Relaxed structures from a DFT study of an O vacancy near the interface of amorphous Al2O3 on amorphous In3GaZn2O8

They can include metastable forms and reference structures, such as a clean host or a free molecule. Learned potentials proposed many of the starting structures, and made any amorphous part.

A periodic cell (Al52Ga10In30O157Zn20, charge -1, net moment 1 μB), relaxed in HSE06:
269
Lattice="11 0 0 0 11 0 0 0 26.1985" pbc="T T T"
O 7.649 9.516 0.195
O 0.39 10.047 0.193
In 8.237 3.563 0.347
In 2.616 3.734 0.635
O 5.586 7.244 0.617
Zn 3.678 0.293 0.793
Zn 7.486 0.349 1.04
O 9.366 5.093 1.037
Ga 5.758 5.334 1.003
In 9.478 9.052 1.007
O 6.002 3.225 1.064
In 3.541 7.529 1.154
O 1.379 7.725 1.152
O 3.883 5.254 1.386
In 0.185 6.008 1.398
Zn 0.005 2.446 1.611
O 9.104 2.228 1.689
O 3.304 2.036 1.907
O 3.335 9.659 1.852
Zn 1.387 9.745 1.983
O 5.984 0.21 2.283
O 1.057 3.98 2.261
O 9.507 7.463 2.334
O 8.888 10.529 2.408
O 0.846 0.821 2.549
In 5.396 2.145 2.697
O 6.607 5.64 2.677
Zn 8.535 5.713 2.688
O 4.051 7.203 3.232
Ga 10.289 0.102 3.439
Zn 4.036 5.091 3.381
Ga 2.336 1.562 3.475
Zn 8.829 2.685 3.548
O 0.573 6.515 3.615
O 0.205 9.456 3.613
In 4.418 9.437 3.72
O 7.134 1.924 3.998
O 9.418 4.471 4.046
O 4.748 3.483 4.104
Ga 10.168 7.753 4.061
In 6.997 10.672 4.226
O 3.446 0.348 4.313
In 0.621 4.442 4.301
Zn 2.343 7.09 4.291
In 6.33 6.741 4.496
O 10.004 1.448 4.604
O 2.649 5.25 4.825
O 8.38 7.261 4.847
O 1.716 2.597 4.886
O 2.887 8.682 5.241
Zn 1.129 9.48 5.383
O 8.634 10.178 5.525
In 6.21 2.872 5.623
O 6.809 4.974 5.672
O 10.713 8.112 5.86
Zn 4.202 0.539 6.079
O 6.23 0.551 6.065
In 8.932 4.846 6.099
O 5.218 7.045 6.237
In 2.964 3.945 6.322
O 0.109 4.86 6.297
In 9.073 1.026 6.46
Zn 1.075 1.595 6.503
O 4.398 2.445 6.607
O 8.039 2.932 6.75
In 8.722 8.37 6.727
O 1.057 10.656 6.868
Zn 0.276 6.607 7.05
In 3.829 8.258 7.132
Zn 5.812 5.512 7.298
O 10.506 2.069 7.458
O 9.23 6.395 7.562
O 4.238 10.296 7.63
O 2.041 2.792 7.801
O 1.694 7.771 7.867
O 7.124 8.771 7.973
In 6.37 10.775 8.046
O 4.094 4.766 8.058
Ga 0.854 9.479 8.242
O 8.305 0.574 8.396
In 3.952 2.528 8.71
O 10.118 9.171 8.848
In 7.739 2.771 8.862
O 6.757 4.828 8.903
O 5.901 1.725 8.95
In 0.292 3 9.111
Zn 8.569 5.607 9.232
O 4.325 7.996 9.208
O 9.383 3.86 9.728
Zn 2.194 7.503 9.821
O 1.776 9.647 9.845
In 6.511 8.127 9.861
In 3.901 10.085 9.866
O 3.235 1.059 10
In 4.745 5.243 10.029
In 9.217 0.06 10.182
O 6.014 10.149 10.216
O 10.815 1.311 10.348
O 1.712 3.767 10.42
O 8.454 7.185 10.42
Ga 10.096 8.066 10.377
Zn 1.473 0.445 10.67
O 4.54 3.287 10.703
O 0.463 6.912 10.669
O 7.929 1.694 10.908
Zn 5.909 1.716 10.951
O 3.141 6.326 11.064
O 5.959 6.499 11.159
Ga 2.91 2.815 11.56
O 9.807 9.513 11.571
In 9.195 2.967 11.907
In 1.351 5.332 11.877
O 3.692 9.509 12.015
Zn 7.816 6.417 12.18
O 2.062 1.34 12.313
In 4.443 7.464 12.306
O 10.782 4.02 12.523
O 5.323 1.2 12.698
O 7.946 4.559 12.705
Zn 5.522 10.318 12.707
O 6.19 8.533 12.766
O 2.853 4.129 12.851
Ga 9.909 8.952 13.337
O 10.025 1.427 13.357
Ga 0.846 1.445 13.64
O 8.668 7.577 13.552
In 2.453 9.437 13.67
O 0.612 8.379 13.786
O 3.388 7.519 14.029
O 0.882 5.669 14.063
Ga 5.901 1.936 14.247
Al 10.978 4.205 14.248
O 5.608 3.796 14.274
Al 7.379 4.17 14.31
Zn 3.789 4.411 14.408
O 7.693 2.406 14.503
In 7.121 8.564 14.613
O 1.359 10.951 14.585
O 6.376 10.523 14.694
O 0.986 2.872 14.786
O 9.421 9.935 14.854
Al 0.749 7.089 14.996
In 9.166 1.092 15.25
O 9.568 4.42 15.31
O 7.291 5.615 15.418
O 3.083 9.379 15.737
O 4.057 5.766 15.916
O 10.204 7.254 15.901
Al 3.645 7.629 15.863
O 5.268 1.557 15.992
Al 8.97 5.967 16.023
O 5.64 7.669 15.953
Al 6.185 0.066 16.341
O 3.044 3.528 16.306
O 1.933 6.889 16.254
Al 9.774 8.966 16.328
Al 1.847 10.523 16.277
Al 5.763 5.853 16.432
Al 1.264 2.637 16.558
O 8.083 8.47 16.637
O 10.431 2.055 16.727
Al 2.403 5.2 16.721
O 7.869 0.403 16.821
O 2.102 1.134 16.893
O 0.308 9.722 16.945
Al 4.563 2.869 16.988
O 0.706 4.337 17.054
Al 9.805 3.646 17.284
O 5.736 4.191 17.269
O 5.519 9.839 17.41
Al 6.545 8.27 17.507
O 8.905 5.225 17.638
O 8.065 2.921 17.789
O 3.874 7.756 17.877
O 6.617 6.424 17.985
Al 7.28 4.472 18.134
O 2.615 10.261 18.236
Al 7.946 1.277 18.35
Al 4.105 9.407 18.356
O 4.217 2.044 18.483
O 2.577 5.318 18.472
Al 2.561 1.137 18.727
Al 0.855 9.642 18.679
O 1.462 2.597 18.779
Al 2.716 6.981 18.959
O 10.234 3.534 19.132
Al 1.108 4.397 19.067
O 6.492 0.65 19.159
O 1.341 8.027 19.171
O 6.83 8.565 19.257
O 10.171 9.132 19.283
O 9.348 0.933 19.373
O 0.067 5.797 19.445
O 0.809 0.244 19.54
Al 10.905 1.896 19.504
Al 7.222 6.836 19.707
O 7.494 4.775 19.884
Al 9.45 5.074 19.894
Al 10.673 7.474 19.914
Al 5.091 1.579 19.983
O 8.935 6.844 20.029
O 4.545 9.399 20.144
Al 6.393 10.03 20.29
Al 9.504 10.405 20.264
O 3.351 0.915 20.423
O 3.44 6.824 20.557
O 1.846 4.343 20.902
O 5.941 6.435 20.887
O 5.925 2.873 20.972
O 7.991 10.252 21.056
O 0.474 1.94 21.247
Al 6.147 4.676 21.328
Al 4.839 7.81 21.306
Al 0.991 0.232 21.445
O 5.585 0.408 21.376
O 2.089 9.844 21.532
Al 3.803 10.513 21.486
O 9.845 4.664 21.587
Al 2.951 5.529 21.637
O 0.157 7.465 21.624
O 10.441 10.463 21.729
O 6.185 8.838 21.959
Al 1.389 3.124 22.09
O 4.369 4.609 22.2
Al 6.529 1.716 22.301
Al 1.714 8.18 22.383
Al 0.11 5.774 22.487
O 3.634 8.297 22.592
Al 7.577 9.617 22.647
O 8.189 2.325 22.678
O 7.193 4.891 22.831
O 1.884 6.325 22.793
O 2.775 2.45 23.027
Al 8.842 4.146 22.959
O 0.621 4.064 23.321
O 3.994 10.937 23.279
O 1.048 0.449 23.425
O 9.014 8.944 23.439
Al 10.489 10.039 23.419
O 7.043 0.121 23.541
Al 4.166 3.436 23.513
O 5.611 2.427 23.676
O 9.789 5.907 23.712
Al 2.681 0.884 23.903
O 0.777 8.839 23.851
O 5.011 6.458 24.071
Al 8.56 1.53 24.243
Al 6.577 5.831 24.223
Al 4.158 7.928 24.222
Al 5.43 10.819 24.339
Al 9.263 7.415 24.369
O 9.856 0.346 24.557
O 9.35 3.385 24.587
O 7.563 7.204 24.799
O 5.401 9.121 24.795
Al 0.085 3.834 24.962
O 4.038 3.42 25.287
Al 0.553 0.602 25.366
O 2.849 8.075 25.37
O 2.356 0.619 25.575
O 7.475 1.789 25.634
Al 5.661 2.495 25.582
O 6.684 4.766 25.612
Al 1.058 8.414 25.613
O 10.316 7.738 25.741
O 5.103 0.788 25.753
Al 6.575 8.287 25.824
O 0.432 2.317 25.864
O 1.067 4.917 25.949

A periodic cell (Al52Ga10In30O158Zn20), relaxed in r2SCAN:
270
Lattice="11 0 0 0 11 0 0 0 26.1985" pbc="T T T"
O 7.589 9.46 0.222
O 0.359 10.054 0.221
In 8.261 3.516 0.422
In 2.595 3.75 0.645
O 5.577 7.175 0.626
Zn 6.99 0.213 0.787
Zn 3.606 0.328 0.765
Ga 5.77 5.287 1.035
O 6.02 3.189 1.111
O 9.258 5.152 1.105
In 3.508 7.469 1.14
In 9.429 9.091 1.089
O 1.345 7.718 1.18
O 3.892 5.23 1.414
In 0.131 6.008 1.444
Zn 0.088 2.434 1.637
O 3.289 9.675 1.75
O 9.219 2.26 1.751
O 3.303 2.026 1.877
Zn 1.36 9.715 1.982
O 1.071 4.003 2.28
O 5.891 0.051 2.395
O 9.491 7.478 2.424
O 0.898 0.803 2.563
O 8.873 10.511 2.561
In 5.411 2.044 2.703
O 6.55 5.622 2.751
Zn 8.477 5.75 2.783
O 4.038 7.293 3.199
Zn 4.18 5.052 3.395
Ga 10.354 0.107 3.47
Ga 2.382 1.593 3.482
Zn 8.911 2.73 3.581
O 0.248 9.442 3.645
In 4.276 9.488 3.605
O 0.619 6.514 3.671
O 7.212 1.935 3.945
O 4.75 3.371 4.063
Ga 10.218 7.726 4.132
O 9.517 4.496 4.157
In 7.273 10.718 4.166
O 3.525 0.375 4.297
In 0.723 4.457 4.348
Zn 2.418 7.076 4.332
O 6.142 8.967 4.272
In 6.296 6.914 4.541
O 10.064 1.467 4.618
O 2.822 5.244 4.767
O 1.741 2.589 4.891
O 8.494 7.096 4.985
O 2.914 8.732 5.239
Zn 1.157 9.501 5.403
In 6.193 2.867 5.579
O 6.687 5.01 5.634
O 8.775 10.175 5.628
O 10.806 8.094 5.918
O 6.255 0.549 5.986
Zn 4.227 0.629 6.084
In 8.761 4.998 6.051
O 5.123 6.999 6.31
In 9.145 1.075 6.473
Zn 1.095 1.612 6.493
In 2.811 4.079 6.476
O 0.722 4.853 6.457
O 4.373 2.537 6.596
O 8.027 2.983 6.707
In 8.85 8.388 6.831
O 1.013 10.691 6.873
Zn 0.43 6.599 7.069
In 3.862 8.33 7.153
Zn 5.734 5.478 7.304
O 10.524 2.242 7.392
O 9.392 6.302 7.579
O 4.25 10.374 7.637
O 2.08 2.641 7.869
O 1.79 7.834 7.892
O 7.161 8.738 7.988
In 6.421 10.766 7.969
O 4.052 4.783 8.155
Ga 0.895 9.508 8.249
O 8.355 0.58 8.376
In 4.001 2.531 8.71
In 7.755 2.783 8.827
O 10.144 9.113 8.786
O 5.939 1.715 8.895
O 6.78 4.841 8.871
In 0.34 3.017 9.113
Zn 8.605 5.585 9.233
O 4.366 8.076 9.269
O 9.392 3.845 9.731
Zn 2.274 7.533 9.835
In 6.55 8.177 9.918
O 1.8 9.685 9.857
In 3.955 10.136 9.897
O 3.297 1.103 10.096
In 4.802 5.216 10.089
In 9.208 0.063 10.193
O 6.096 10.231 10.174
O 10.834 1.296 10.299
Ga 10.145 8.041 10.348
O 1.806 3.741 10.409
O 8.494 7.18 10.382
O 0.525 6.906 10.622
Zn 1.488 0.457 10.675
O 4.639 3.26 10.72
Zn 5.938 1.63 10.917
O 7.93 1.665 10.886
O 3.192 6.335 11.077
O 6.012 6.508 11.165
O 9.822 9.505 11.518
Ga 2.996 2.739 11.559
In 1.422 5.304 11.848
In 9.192 2.961 11.868
O 3.731 9.551 12.022
Zn 7.865 6.389 12.137
O 2.066 1.302 12.334
In 4.484 7.497 12.309
O 10.817 4.006 12.431
O 7.929 4.539 12.608
O 5.296 1.243 12.694
O 6.248 8.592 12.672
O 2.904 4.078 12.841
Zn 5.514 10.363 12.81
O 9.99 1.389 13.287
Ga 9.911 8.963 13.3
O 8.694 7.56 13.491
Ga 0.805 1.443 13.612
In 2.445 9.487 13.648
O 0.617 8.385 13.72
O 0.905 5.665 14.017
O 3.388 7.545 14.011
Ga 5.88 2.062 14.206
Al 10.943 4.229 14.156
O 5.668 3.907 14.259
Al 7.513 4.223 14.293
Zn 3.83 4.49 14.369
O 7.693 2.42 14.464
In 7.128 8.512 14.579
O 1.292 10.957 14.589
O 0.915 2.887 14.739
O 6.346 10.462 14.678
O 9.396 9.92 14.821
Al 0.749 7.098 14.939
O 9.432 4.5 15.041
In 9.13 1.077 15.211
O 7.269 5.714 15.358
O 3.059 9.403 15.721
O 5.238 1.58 15.931
O 4.036 5.779 15.9
O 10.205 7.261 15.851
Al 3.63 7.651 15.854
O 5.61 7.693 15.938
Al 8.961 5.984 15.956
O 1.911 6.903 16.221
Al 6.137 0.072 16.295
O 2.997 3.536 16.283
Al 9.761 8.963 16.311
Al 1.812 10.537 16.276
Al 5.755 5.864 16.39
Al 1.219 2.653 16.497
O 8.075 8.458 16.623
O 10.38 2.068 16.69
Al 2.364 5.208 16.691
O 7.823 0.4 16.793
O 2.053 1.156 16.885
O 0.277 9.73 16.944
Al 4.53 2.881 16.955
O 0.636 4.328 17.036
O 5.724 4.194 17.223
Al 9.769 3.595 17.385
O 5.488 9.857 17.397
O 8.88 5.18 17.537
Al 6.528 8.286 17.489
O 8.029 2.9 17.819
O 3.845 7.767 17.864
O 6.603 6.424 17.967
Al 7.254 4.472 18.113
O 2.583 10.274 18.224
Al 7.909 1.244 18.342
O 2.538 5.321 18.447
Al 4.078 9.42 18.35
O 4.2 2.052 18.457
Al 2.537 1.155 18.715
Al 0.825 9.638 18.68
O 1.422 2.596 18.814
Al 2.699 6.98 18.952
Al 1.095 4.394 19.081
O 6.461 0.631 19.164
O 10.186 3.514 19.181
O 1.318 8.021 19.169
O 6.814 8.573 19.245
O 10.14 9.115 19.281
O 9.318 0.909 19.368
O 0.028 5.779 19.448
Al 10.876 1.877 19.54
O 0.775 0.229 19.563
Al 7.198 6.842 19.692
O 7.486 4.769 19.868
Al 10.651 7.463 19.917
Al 5.069 1.581 19.97
Al 9.421 5.063 19.954
O 8.909 6.836 20.043
O 4.518 9.393 20.143
Al 6.367 10.028 20.288
Al 9.468 10.381 20.268
O 3.337 0.919 20.407
O 3.414 6.812 20.553
O 1.824 4.34 20.903
O 5.917 6.427 20.873
O 5.912 2.866 20.968
O 7.958 10.243 21.072
O 0.425 1.926 21.28
Al 6.129 4.67 21.315
Al 4.81 7.8 21.303
O 5.556 0.401 21.385
Al 0.943 0.212 21.465
O 2.069 9.845 21.549
Al 3.782 10.519 21.48
O 9.829 4.656 21.632
Al 2.931 5.522 21.646
O 0.139 7.452 21.632
O 10.4 10.425 21.744
O 6.153 8.818 21.972
Al 1.363 3.117 22.089
O 4.352 4.599 22.203
Al 6.508 1.704 22.3
Al 1.691 8.173 22.398
Al 0.099 5.772 22.527
O 3.609 8.281 22.599
O 8.171 2.304 22.695
Al 7.547 9.592 22.658
O 7.175 4.87 22.823
O 1.873 6.318 22.814
O 2.755 2.43 23.006
Al 8.814 4.112 22.983
O 0.626 4.057 23.338
O 3.97 10.928 23.293
O 1.004 0.431 23.431
Al 10.445 10.01 23.438
Al 4.137 3.419 23.51
O 8.971 8.913 23.474
O 7.018 0.095 23.567
O 5.586 2.406 23.683
O 9.799 5.895 23.77
Al 2.637 0.871 23.877
O 0.737 8.815 23.875
O 4.983 6.429 24.095
Al 6.54 5.772 24.229
Al 4.119 7.898 24.227
Al 8.548 1.512 24.264
Al 5.399 10.797 24.345
Al 9.233 7.392 24.421
O 9.829 0.322 24.582
O 9.335 3.367 24.613
O 7.535 7.127 24.829
O 5.363 9.096 24.82
Al 0.07 3.839 24.973
O 4.012 3.397 25.293
Al 0.526 0.598 25.378
O 2.804 8.037 25.372
O 2.342 0.609 25.551
Al 5.685 2.573 25.578
O 6.617 4.632 25.577
Al 1.012 8.397 25.641
O 7.469 1.774 25.659
O 5.183 0.76 25.824
O 10.255 7.753 25.809
Al 6.537 8.216 25.821
O 0.449 2.322 25.87
O 1.018 4.944 25.972
